Relaxed structures from a DFT study of an O vacancy holding one H in amorphous In-Ga-Zn oxide (In:Ga:Zn = 4:2:3)

They can include metastable forms and reference structures, such as a clean host or a free molecule. Learned potentials proposed many of the starting structures, and made any amorphous part.

A periodic cell (Ga16HIn32O95Zn24, charge +1), relaxed in r2SCAN:
168
Lattice="12.9333 0 0 0 12.9333 0 0 0 12.9333" pbc="T T T"
In 5.166 7.741 0.021
Zn 3.565 1.97 0.148
Zn 2.895 4.778 0.267
O 2.013 0.74 0.528
Zn 9.877 1.232 0.479
Ga 11.308 8.249 0.481
O 5.146 0.872 0.656
O 0.168 8.705 0.683
Zn 8.776 10.681 0.704
Ga 6.846 1.52 0.844
O 1.369 5.803 0.763
O 6.964 3.302 1.034
In 11.623 11.523 1.025
O 8.887 5.703 1.286
O 9.677 12.379 1.296
Zn 5.435 4.416 1.424
Zn 1.813 7.579 1.412
O 6.595 8.322 1.388
In 3.436 10.24 1.423
O 0.207 2.598 1.529
O 3.706 3.465 1.551
O 3.675 8.141 1.646
O 11.748 5.003 1.79
O 9.843 2.601 1.918
O 10.589 7.789 2.11
Zn 1.075 0.897 2.232
Ga 11.577 3.173 2.175
Zn 7.53 6.889 2.252
Zn 5.17 12.806 2.275
Ga 10.374 6.034 2.431
O 5.201 10.875 2.38
O 12.539 12.694 2.448
In 8.24 3.968 2.509
Zn 0.614 5.351 2.519
O 8.163 10.54 2.511
O 7.142 0.746 2.556
O 6.579 5.311 2.819
Zn 0.156 9.099 2.839
Ga 6.597 9.518 2.775
O 11.303 10.29 2.773
O 1.926 10.161 2.867
Ga 8.382 12.357 2.983
O 0.923 7.217 3.179
In 3.217 3.324 3.584
Zn 4.068 7.956 3.692
O 7.945 8.124 3.709
In 9.803 9.076 3.695
O 1.944 1.648 3.77
O 9.626 5.221 3.914
O 11.654 2.79 3.964
O 1.405 4.375 3.983
O 3.831 5.975 3.982
O 4.699 0.209 4.139
H 8.175 2.786 4.121
O 5.225 3.193 4.092
O 9.8 12.89 4.052
In 12.002 11.78 4.236
Zn 6.178 1.491 4.393
In 9.863 1.993 4.425
O 5.608 9.168 4.372
Zn 0.465 2.715 4.662
In 5.577 5.119 4.694
O 7.363 12.077 4.718
O 12.793 9.716 4.758
In 1.934 6.324 4.933
O 10.834 7.567 4.924
In 1.886 10.159 5.01
In 5.469 11.26 5.018
O 0.974 12.223 5.204
In 2.816 0.398 5.255
O 2.935 8.284 5.287
Zn 6.973 8.029 5.436
Ga 10.272 5.912 5.561
O 9.387 9.902 5.604
O 3.494 11.316 5.675
O 6.738 6.177 5.909
Ga 12.158 8.441 5.891
In 9.165 11.931 5.934
O 3.335 2.278 6.041
O 11.259 12.287 6.135
O 0.539 7.24 6.232
O 6.439 1.842 6.347
O 11.55 4.858 6.356
O 0.138 1.974 6.492
O 9.74 2.177 6.489
O 2.046 4.916 6.677
Ga 4.829 2.576 7.09
Zn 8.044 2.679 7.102
Zn 1.704 2.987 7.101
O 9.359 6.564 7.108
In 0.102 12.785 7.1
O 4.831 4.435 7.25
O 7.183 8.755 7.244
Zn 2.758 8.309 7.256
O 1.577 9.958 7.29
O 5.582 11.409 7.279
In 9.411 8.739 7.365
In 11.459 3.022 7.48
O 11.511 9.108 7.468
O 2.224 0.159 7.581
In 0.2 5.768 7.619
Zn 6.482 0.166 7.664
Zn 6.552 5.497 7.683
O 8.342 12.621 7.67
In 3.241 11.238 7.832
Ga 3.303 5.069 8.133
Ga 5.922 9.76 8.092
O 7.533 3.959 8.354
O 2.372 6.816 8.384
O 4.107 9.351 8.351
O 4.986 1.298 8.506
O 0.183 3.92 8.615
Zn 9.586 0.64 8.677
Ga 10.021 5.784 8.684
O 2.731 3.12 8.77
In 0.101 9.725 8.796
O 10.182 3.97 8.906
O 11.668 6.581 8.861
O 12.668 11.775 8.898
O 11.238 1.485 9.123
O 5.97 6.461 9.21
In 2.807 1.113 9.353
O 8.995 9.087 9.383
O 8.109 1.528 9.852
In 7.409 7.764 9.92
O 6.24 9.584 9.917
O 3.112 11.644 9.95
Ga 7.928 3.409 10.068
O 3.362 5.27 10.059
O 8.993 6.367 10.088
O 1.616 8.941 10.236
In 1.441 4.138 10.3
Ga 2.386 7.084 10.261
O 9.913 12.224 10.416
In 5.683 1.455 10.523
In 12.017 12.896 10.536
Zn 12.064 7.265 10.557
O 11.929 9.239 10.595
O 6.485 12.455 10.626
O 1.017 0.949 10.688
In 10.883 3.037 10.662
In 3.628 9.715 10.676
O 6.194 3.456 10.838
In 10.012 10.128 10.805
In 5.319 5.408 10.894
O 0.852 6.223 10.868
Ga 8.27 12.878 11.081
O 3.777 1.084 11.216
O 3.846 7.709 11.256
Ga 6.371 10.745 11.351
O 9.095 3.848 11.463
O 12.536 3.879 11.573
O 6.957 6.838 11.843
In 2.171 12.415 11.806
Zn 0.593 9.722 11.911
O 8.132 10.86 11.866
O 11.343 1.419 12.079
O 2.268 3.332 12.055
In 8.931 5.847 12.108
O 12.765 11.635 12.163
O 11.087 6.76 12.293
O 5.063 9.977 12.357
In 0.529 2.142 12.494
O 2.429 10.484 12.538
O 8.114 0.989 12.576
Zn 12.726 5.533 12.599
O 4.689 5.592 12.929
O 10.426 9.807 12.913

A periodic cell (Ga16HIn32O95Zn24, charge +1), relaxed in HSE06:
168
Lattice="12.9333 0 0 0 12.9333 0 0 0 12.9333" pbc="T T T"
In 5.157 7.748 -0.001
Zn 3.561 1.968 0.146
Zn 2.899 4.78 0.24
O 2.008 0.745 0.519
Zn 9.883 1.228 0.476
Ga 11.304 8.25 0.486
O 5.142 0.885 0.673
O 0.161 8.712 0.688
Zn 8.793 10.716 0.693
O 1.368 5.789 0.762
Ga 6.844 1.509 0.859
O 6.971 3.287 1.047
In 11.625 11.51 1.044
O 8.892 5.705 1.277
O 9.713 12.38 1.296
Zn 5.45 4.422 1.393
Zn 1.799 7.568 1.397
O 6.548 8.297 1.403
In 3.393 10.23 1.437
O 0.178 2.564 1.509
O 3.713 3.482 1.534
O 3.653 8.148 1.618
O 11.751 5 1.812
O 9.846 2.621 1.893
O 10.589 7.784 2.112
Zn 1.067 0.893 2.226
Ga 11.574 3.174 2.172
Zn 7.531 6.894 2.256
O 5.17 10.867 2.306
Zn 5.171 12.788 2.279
Ga 10.374 6.031 2.426
In 8.256 3.968 2.493
Zn 0.61 5.367 2.526
O 8.122 10.562 2.476
O 12.581 12.631 2.467
O 7.123 0.741 2.577
Ga 6.568 9.54 2.742
O 6.592 5.297 2.811
O 11.297 10.276 2.796
Zn 0.167 9.094 2.86
O 1.935 10.151 2.905
Ga 8.343 12.345 3.023
O 0.94 7.217 3.184
In 3.19 3.327 3.539
Zn 4.046 7.982 3.684
O 7.948 8.145 3.699
In 9.809 9.06 3.708
O 1.953 1.646 3.77
O 9.627 5.235 3.913
O 11.654 2.762 3.95
O 1.414 4.377 3.981
O 3.827 6.008 3.977
H 8.2 2.801 4.108
O 5.163 3.216 4.115
O 9.766 12.902 4.06
O 4.699 0.183 4.152
In 12.029 11.753 4.248
O 5.597 9.198 4.344
Zn 6.122 1.521 4.395
In 9.87 1.988 4.435
Zn 0.461 2.711 4.664
In 5.564 5.139 4.654
O 7.366 12.012 4.731
O 12.812 9.716 4.778
In 1.945 6.329 4.939
O 10.846 7.566 4.927
In 1.897 10.161 5.041
In 5.47 11.255 5.059
O 0.99 12.223 5.227
In 2.818 0.393 5.259
O 2.933 8.291 5.304
Zn 6.961 8.037 5.418
Ga 10.283 5.914 5.56
O 9.435 9.902 5.613
O 3.496 11.322 5.705
O 6.677 6.189 5.903
Ga 12.166 8.437 5.899
In 9.182 11.918 5.93
O 3.327 2.235 6.086
O 11.273 12.298 6.11
O 0.536 7.22 6.219
O 6.428 1.851 6.343
O 11.549 4.854 6.354
O 0.136 1.979 6.501
O 9.752 2.217 6.478
O 2.052 4.92 6.68
Ga 4.822 2.568 7.105
Zn 8.043 2.682 7.085
Zn 1.706 2.989 7.118
O 9.374 6.569 7.108
In 0.101 12.797 7.101
O 7.199 8.79 7.203
O 4.822 4.415 7.294
Zn 2.778 8.32 7.278
O 1.584 9.957 7.316
O 5.592 11.406 7.286
In 9.42 8.737 7.366
In 11.462 3.027 7.487
O 11.523 9.097 7.473
O 2.209 0.144 7.621
In 0.194 5.761 7.603
O 8.362 12.663 7.63
Zn 6.489 0.164 7.655
Zn 6.538 5.481 7.678
In 3.235 11.24 7.855
Ga 3.294 5.066 8.14
Ga 5.938 9.756 8.089
O 7.559 3.961 8.352
O 2.384 6.816 8.387
O 4.123 9.371 8.372
O 4.991 1.292 8.514
O 0.196 3.93 8.604
Zn 9.587 0.63 8.707
Ga 10.035 5.788 8.685
O 2.715 3.114 8.797
In 0.092 9.745 8.798
O 10.21 3.98 8.911
O 11.683 6.574 8.853
O 12.642 11.787 8.888
O 11.24 1.492 9.132
O 6.01 6.454 9.225
In 2.796 1.118 9.362
O 9.023 9.073 9.38
O 8.107 1.521 9.868
In 7.438 7.755 9.937
O 6.315 9.576 9.888
O 3.106 11.633 9.967
Ga 7.919 3.398 10.064
O 3.365 5.271 10.059
O 9.031 6.383 10.101
O 1.599 8.946 10.241
In 1.433 4.148 10.296
Ga 2.379 7.086 10.254
O 9.909 12.223 10.418
In 5.676 1.448 10.514
Zn 12.057 7.275 10.548
In 12.016 12.896 10.541
O 11.92 9.251 10.583
O 6.482 12.46 10.634
O 1.017 0.929 10.701
In 10.88 3.037 10.661
In 3.595 9.716 10.694
O 6.185 3.445 10.824
In 10.011 10.132 10.802
In 5.323 5.401 10.876
O 0.854 6.221 10.864
Ga 8.263 12.871 11.096
O 3.779 1.08 11.207
O 3.825 7.716 11.254
Ga 6.381 10.734 11.317
O 9.091 3.856 11.442
O 12.534 3.872 11.559
O 6.976 6.838 11.843
In 2.187 12.426 11.808
Zn 0.574 9.74 11.915
O 8.134 10.872 11.854
O 2.253 3.332 12.041
O 11.343 1.427 12.061
In 8.935 5.841 12.103
O 12.738 11.636 12.174
O 11.098 6.762 12.299
O 5.072 9.952 12.296
In 0.526 2.143 12.48
O 8.109 0.967 12.598
Zn 12.732 5.53 12.583
O 2.427 10.509 12.552
O 4.7 5.597 12.899
O 10.421 9.797 12.904

A periodic cell (Ga16HIn32O95Zn24, net moment 1 μB), relaxed in r2SCAN:
168
Lattice="12.9333 0 0 0 12.9333 0 0 0 12.9333" pbc="T T T"
O 4.689 5.572 0.012
In 5.162 7.729 0.03
O 10.539 9.822 0.022
Zn 3.549 1.951 0.165
Zn 2.894 4.761 0.271
O 1.998 0.726 0.538
Zn 9.897 1.199 0.472
Ga 11.352 8.229 0.491
O 5.192 0.912 0.616
O 0.212 8.676 0.682
Zn 8.801 10.615 0.698
Ga 6.896 1.55 0.825
O 1.368 5.787 0.77
In 11.637 11.513 1.009
O 6.988 3.328 1.052
O 8.88 5.694 1.299
O 9.655 12.343 1.269
Zn 1.827 7.565 1.413
O 6.565 8.283 1.43
In 3.44 10.221 1.415
O 0.194 2.589 1.532
Zn 5.439 4.406 1.468
O 3.703 3.457 1.551
O 3.682 8.118 1.668
O 9.846 2.617 1.838
O 11.745 4.981 1.809
O 10.611 7.778 2.111
Ga 11.567 3.147 2.204
Zn 5.202 12.834 2.24
Zn 1.077 0.911 2.251
Zn 7.529 6.876 2.29
O 5.221 10.906 2.279
Ga 10.373 6.024 2.418
O 12.538 12.695 2.432
O 7.169 0.756 2.533
Zn 0.591 5.371 2.53
O 8.171 10.525 2.518
In 8.263 3.937 2.567
Ga 6.568 9.559 2.731
Zn 0.17 9.106 2.84
O 11.319 10.287 2.777
O 6.6 5.291 2.859
O 1.929 10.176 2.86
Ga 8.394 12.352 2.963
O 0.939 7.223 3.187
In 3.214 3.413 3.591
Zn 4.113 7.858 3.709
O 7.962 8.103 3.74
In 9.81 9.066 3.681
O 1.954 1.691 3.776
O 9.632 5.234 3.914
O 11.623 2.717 3.983
O 1.359 4.386 3.998
O 3.85 5.847 3.998
O 9.805 12.866 4.047
O 4.684 0.179 4.104
O 5.212 3.159 4.066
In 11.989 11.791 4.232
O 5.582 9.22 4.314
Zn 6.118 1.475 4.448
In 9.789 1.984 4.483
Zn 0.447 2.716 4.668
O 7.354 12.082 4.71
In 5.695 5.034 4.769
O 12.806 9.722 4.762
In 1.957 6.306 4.941
O 10.854 7.56 4.92
In 1.9 10.145 5.001
In 5.465 11.272 5.038
In 2.809 0.406 5.237
O 0.966 12.233 5.193
O 2.957 8.258 5.27
H 7.542 4.113 5.373
Zn 6.931 8.115 5.414
Ga 10.274 5.919 5.56
O 9.467 9.907 5.579
O 3.482 11.322 5.671
Ga 12.171 8.441 5.887
In 9.15 11.904 5.932
O 6.211 6.485 6.042
O 3.343 2.248 6.087
O 11.245 12.342 6.128
O 0.555 7.237 6.229
O 11.559 4.867 6.339
O 6.398 1.788 6.398
O 0.127 1.986 6.504
O 9.645 2.198 6.591
Zn 7.894 3.166 6.67
O 2.052 4.9 6.691
Zn 1.712 2.969 7.113
O 9.315 6.567 7.082
In 0.094 12.787 7.096
Ga 4.812 2.524 7.176
Zn 2.788 8.295 7.246
O 7.225 8.918 7.164
In 9.41 8.753 7.347
O 1.581 9.939 7.279
O 5.552 11.445 7.287
O 4.838 4.372 7.359
In 11.469 3.063 7.482
O 11.519 9.102 7.462
O 2.201 0.151 7.588
Zn 6.527 0.182 7.64
In 0.202 5.784 7.628
Zn 6.474 5.604 7.709
O 8.36 12.528 7.709
In 3.231 11.238 7.829
Ga 5.926 9.789 8.08
Ga 3.297 5.053 8.15
Zn 9.485 0.985 8.299
O 7.593 4.13 8.298
O 4.113 9.352 8.327
O 2.375 6.809 8.387
O 4.975 1.243 8.582
O 0.181 3.941 8.619
Ga 9.968 5.805 8.681
O 2.707 3.086 8.802
O 11.633 6.588 8.836
In 0.102 9.717 8.794
O 10.197 4 8.909
O 12.656 11.766 8.889
O 11.177 1.49 9.106
O 5.958 6.53 9.286
In 2.784 1.075 9.38
O 8.992 9.071 9.354
O 8.129 1.592 9.731
O 6.199 9.611 9.903
O 3.08 11.636 9.949
Ga 7.899 3.462 9.967
In 7.411 7.814 10.019
O 3.351 5.261 10.075
O 9.004 6.405 10.125
O 1.623 8.939 10.223
In 1.433 4.124 10.309
Ga 2.38 7.084 10.264
Zn 12.037 7.239 10.546
In 11.949 12.887 10.499
In 5.654 1.4 10.596
O 11.927 9.213 10.593
O 9.909 12.142 10.648
O 0.975 0.945 10.681
In 10.857 3.041 10.659
In 3.652 9.717 10.674
O 6.176 3.427 10.774
In 9.982 10.049 10.849
O 6.625 12.436 10.755
Ga 8.37 0.155 10.935
In 5.314 5.393 10.91
O 0.839 6.218 10.857
O 3.745 1.04 11.25
O 3.823 7.707 11.28
O 9.046 3.846 11.409
Ga 6.444 10.695 11.394
O 12.52 3.872 11.571
In 2.084 12.38 11.817
O 6.948 6.807 11.886
Zn 0.595 9.695 11.898
O 8.103 10.228 11.942
O 11.336 1.418 12.061
O 2.251 3.317 12.064
In 8.912 5.816 12.128
O 12.799 11.639 12.139
O 11.099 6.745 12.306
O 5.06 9.965 12.351
O 8.152 1.047 12.526
In 0.507 2.128 12.494
O 2.426 10.457 12.536
Zn 12.732 5.521 12.597

A periodic cell (Ga16HIn32O95Zn24, net moment 1 μB), relaxed in HSE06:
168
Lattice="12.9333 0 0 0 12.9333 0 0 0 12.9333" pbc="T T T"
In 5.157 7.742 0.003
O 10.543 9.824 0.02
Zn 3.541 1.944 0.162
Zn 2.896 4.765 0.243
O 1.987 0.734 0.529
Zn 9.899 1.201 0.474
Ga 11.346 8.234 0.498
O 5.19 0.925 0.627
O 0.206 8.683 0.689
Zn 8.816 10.656 0.69
Ga 6.897 1.537 0.836
O 1.364 5.773 0.771
In 11.638 11.499 1.029
O 6.994 3.309 1.075
O 8.882 5.698 1.289
O 9.692 12.35 1.281
Zn 5.452 4.413 1.433
Zn 1.813 7.554 1.397
O 6.519 8.266 1.442
In 3.395 10.215 1.434
O 0.154 2.554 1.512
O 3.707 3.473 1.532
O 3.663 8.129 1.639
O 9.842 2.639 1.827
O 11.745 4.98 1.835
O 10.609 7.774 2.112
Zn 1.063 0.908 2.245
Ga 11.556 3.152 2.207
O 5.188 10.898 2.212
Zn 5.211 12.818 2.241
Zn 7.527 6.884 2.291
Ga 10.368 6.025 2.414
O 7.154 0.737 2.541
Zn 0.585 5.389 2.538
O 8.136 10.541 2.489
O 12.578 12.63 2.454
In 8.272 3.946 2.561
Ga 6.538 9.583 2.696
O 6.606 5.282 2.847
O 11.314 10.271 2.804
Zn 0.181 9.1 2.864
O 1.935 10.171 2.9
Ga 8.367 12.34 3.001
O 0.958 7.223 3.191
In 3.185 3.416 3.543
Zn 4.093 7.887 3.698
O 7.972 8.111 3.732
In 9.815 9.05 3.695
O 1.96 1.689 3.773
O 9.63 5.243 3.913
O 11.625 2.697 3.975
O 1.37 4.39 3.996
O 3.849 5.889 3.992
O 4.688 0.159 4.114
O 5.146 3.184 4.091
O 9.783 12.868 4.062
In 12.012 11.763 4.247
O 5.579 9.248 4.291
Zn 6.059 1.51 4.461
In 9.804 1.972 4.498
Zn 0.446 2.714 4.669
In 5.677 5.054 4.733
O 7.362 12.022 4.722
O 12.826 9.722 4.785
In 1.971 6.314 4.946
O 10.869 7.557 4.92
In 1.91 10.15 5.033
In 5.47 11.271 5.075
In 2.811 0.401 5.237
O 0.982 12.235 5.216
H 7.535 4.066 5.316
O 2.957 8.269 5.288
Zn 6.924 8.116 5.397
Ga 10.28 5.922 5.558
O 9.5 9.898 5.591
O 3.486 11.331 5.698
Ga 12.178 8.436 5.894
In 9.167 11.886 5.931
O 6.243 6.458 6.019
O 3.334 2.203 6.132
O 11.262 12.337 6.112
O 0.553 7.219 6.215
O 11.556 4.863 6.337
O 6.381 1.787 6.401
O 0.126 1.992 6.512
O 9.66 2.214 6.588
Zn 7.89 3.16 6.662
O 2.058 4.905 6.693
Zn 1.716 2.971 7.129
O 9.343 6.575 7.088
O 7.233 8.931 7.137
In 0.094 12.798 7.099
Ga 4.803 2.516 7.196
Zn 2.805 8.31 7.27
O 1.588 9.942 7.306
O 5.562 11.443 7.291
O 4.826 4.358 7.387
In 9.418 8.751 7.351
In 11.476 3.071 7.489
O 11.531 9.089 7.468
O 2.185 0.136 7.631
Zn 6.537 0.179 7.636
In 0.198 5.78 7.611
Zn 6.465 5.584 7.701
O 8.378 12.543 7.682
In 3.225 11.243 7.853
Ga 5.942 9.789 8.076
Ga 3.289 5.052 8.157
Zn 9.492 0.999 8.295
O 7.603 4.117 8.295
O 2.387 6.811 8.389
O 4.126 9.378 8.352
O 4.977 1.239 8.595
O 0.196 3.953 8.605
Ga 9.989 5.81 8.686
O 2.694 3.08 8.827
O 11.655 6.581 8.836
In 0.091 9.738 8.797
O 10.222 4.01 8.911
O 12.635 11.778 8.882
O 11.187 1.501 9.108
O 5.991 6.509 9.293
In 2.768 1.079 9.395
O 9.023 9.049 9.354
O 8.153 1.591 9.74
O 6.283 9.601 9.87
Ga 7.89 3.45 9.964
In 7.435 7.798 10.017
O 3.062 11.629 9.97
O 3.353 5.262 10.074
O 9.032 6.41 10.134
O 1.603 8.944 10.23
In 1.424 4.135 10.304
Ga 2.374 7.087 10.258
Zn 12.036 7.254 10.542
In 11.942 12.891 10.501
In 5.638 1.392 10.594
O 11.915 9.229 10.586
O 9.909 12.144 10.637
O 0.968 0.932 10.694
In 10.848 3.039 10.655
In 3.613 9.725 10.696
O 6.624 12.448 10.749
O 6.172 3.412 10.769
In 9.977 10.059 10.846
Ga 8.371 0.155 10.941
In 5.316 5.382 10.893
O 0.844 6.216 10.856
O 3.74 1.038 11.244
O 3.802 7.717 11.275
O 9.043 3.856 11.392
Ga 6.456 10.689 11.352
O 12.513 3.868 11.554
In 2.069 12.386 11.825
O 6.963 6.812 11.879
Zn 0.574 9.71 11.904
O 8.115 10.277 11.933
O 11.329 1.426 12.043
O 2.23 3.32 12.051
In 8.909 5.813 12.122
O 12.787 11.647 12.153
O 11.11 6.752 12.311
O 5.073 9.946 12.285
O 8.149 1.026 12.54
In 0.497 2.133 12.48
Zn 12.736 5.52 12.581
O 2.426 10.478 12.554
O 4.697 5.58 12.913

A periodic cell (Ga16HIn32O95Zn24, charge -1), relaxed in r2SCAN:
168
Lattice="12.9333 0 0 0 12.9333 0 0 0 12.9333" pbc="T T T"
O 4.688 5.555 0.022
In 5.172 7.707 0.047
O 10.547 9.806 0.025
Zn 3.544 1.947 0.168
Zn 2.893 4.747 0.29
Zn 9.896 1.187 0.399
O 1.999 0.715 0.528
Ga 11.354 8.214 0.52
O 5.19 0.901 0.564
O 0.215 8.678 0.699
Zn 8.815 10.608 0.699
Ga 6.902 1.54 0.762
O 1.375 5.784 0.79
O 6.989 3.311 1.023
In 11.654 11.502 0.998
O 9.679 12.34 1.239
O 8.862 5.663 1.322
Zn 1.83 7.562 1.43
In 3.46 10.214 1.416
O 0.224 2.608 1.52
O 9.908 2.739 1.516
Zn 5.454 4.384 1.478
O 6.572 8.245 1.456
O 3.706 3.444 1.566
O 3.689 8.109 1.677
O 11.759 4.994 1.822
Ga 11.555 3.129 2.147
O 10.601 7.765 2.131
Zn 1.087 0.929 2.244
Zn 5.239 12.825 2.212
Zn 7.538 6.827 2.332
O 5.242 10.894 2.271
O 7.167 0.682 2.429
Ga 10.351 5.997 2.424
O 12.572 12.678 2.41
O 8.192 10.522 2.526
In 8.259 3.782 2.622
Zn 0.584 5.376 2.553
Ga 6.593 9.538 2.743
O 11.322 10.292 2.779
O 6.609 5.242 2.874
Zn 0.174 9.12 2.851
O 1.947 10.175 2.859
Ga 8.433 12.363 2.937
O 0.94 7.232 3.203
In 3.215 3.43 3.612
Zn 4.124 7.847 3.723
In 9.812 9.068 3.695
O 1.945 1.709 3.778
O 7.946 8.111 3.755
O 11.555 2.653 3.921
O 1.344 4.387 4.02
O 9.627 5.315 3.96
O 3.846 5.833 4.003
O 9.819 12.897 4.04
O 4.694 0.194 4.08
O 5.204 3.146 4.106
In 11.974 11.832 4.219
O 5.581 9.238 4.321
In 9.609 2.09 4.426
Zn 6.154 1.471 4.46
Zn 0.377 2.712 4.62
O 7.346 12.153 4.7
In 5.72 5.033 4.785
O 12.818 9.747 4.765
In 1.958 6.312 4.951
O 10.852 7.622 4.979
In 1.911 10.162 4.998
In 5.476 11.292 5.024
In 2.815 0.419 5.219
O 0.973 12.248 5.18
O 2.96 8.266 5.27
Zn 6.911 8.114 5.428
H 7.434 4.285 5.585
Ga 10.284 5.959 5.576
O 9.435 9.941 5.575
O 3.492 11.34 5.667
Ga 12.196 8.48 5.91
In 9.156 11.951 5.908
O 3.34 2.247 6.101
O 6.078 6.545 6.07
O 11.256 12.319 6.138
O 0.567 7.258 6.249
O 11.577 4.891 6.33
O 6.409 1.796 6.425
O 0.123 1.999 6.482
O 9.625 2.224 6.584
Zn 7.889 3.197 6.724
O 2.053 4.911 6.698
Zn 1.703 2.981 7.094
O 9.317 6.587 7.109
In 0.099 12.798 7.084
Ga 4.815 2.521 7.181
Zn 2.797 8.291 7.246
O 7.233 8.919 7.171
In 9.417 8.779 7.337
O 1.593 9.94 7.281
O 5.559 11.443 7.289
In 11.459 3.074 7.45
O 4.837 4.362 7.394
O 11.526 9.137 7.478
O 2.201 0.148 7.586
In 0.198 5.791 7.634
Zn 6.535 0.181 7.651
Zn 6.457 5.618 7.701
O 8.368 12.52 7.707
In 3.243 11.241 7.827
Ga 5.934 9.784 8.085
Ga 3.293 5.047 8.163
Zn 9.481 1.01 8.256
O 4.12 9.35 8.325
O 7.594 4.174 8.353
O 2.387 6.811 8.4
O 4.964 1.236 8.591
O 0.173 3.945 8.619
Ga 9.969 5.821 8.707
O 2.688 3.096 8.799
O 11.64 6.607 8.847
In 0.12 9.717 8.806
O 10.22 4.018 8.897
O 12.683 11.766 8.88
O 11.178 1.49 9.074
O 5.965 6.522 9.303
In 2.773 1.087 9.367
O 8.994 9.065 9.352
O 8.113 1.581 9.692
O 6.202 9.586 9.909
O 3.09 11.616 9.948
Ga 7.869 3.439 9.99
In 7.428 7.794 10.033
O 3.352 5.256 10.089
O 9.046 6.422 10.181
O 1.633 8.932 10.233
In 1.422 4.128 10.316
Ga 2.385 7.075 10.278
In 11.952 12.881 10.471
In 5.635 1.362 10.615
In 10.864 3.038 10.637
Zn 12.042 7.223 10.572
O 11.94 9.203 10.599
O 9.913 12.116 10.618
O 0.981 0.938 10.666
In 3.663 9.705 10.678
O 6.619 12.4 10.707
O 6.152 3.392 10.798
Ga 8.368 0.125 10.868
In 5.315 5.376 10.921
O 0.846 6.213 10.877
In 9.994 10.026 10.851
O 3.719 1.026 11.24
O 3.826 7.7 11.297
O 9.044 3.823 11.392
Ga 6.453 10.674 11.393
O 12.516 3.87 11.576
In 2.089 12.372 11.805
O 6.944 6.782 11.896
Zn 0.603 9.685 11.908
O 8.111 10.213 11.946
O 11.362 1.392 12.002
O 2.252 3.313 12.065
O 12.809 11.627 12.123
In 8.903 5.771 12.166
O 11.115 6.734 12.33
O 5.073 9.951 12.359
O 8.142 1.004 12.461
In 0.506 2.115 12.484
O 2.438 10.452 12.54
Zn 12.72 5.495 12.644
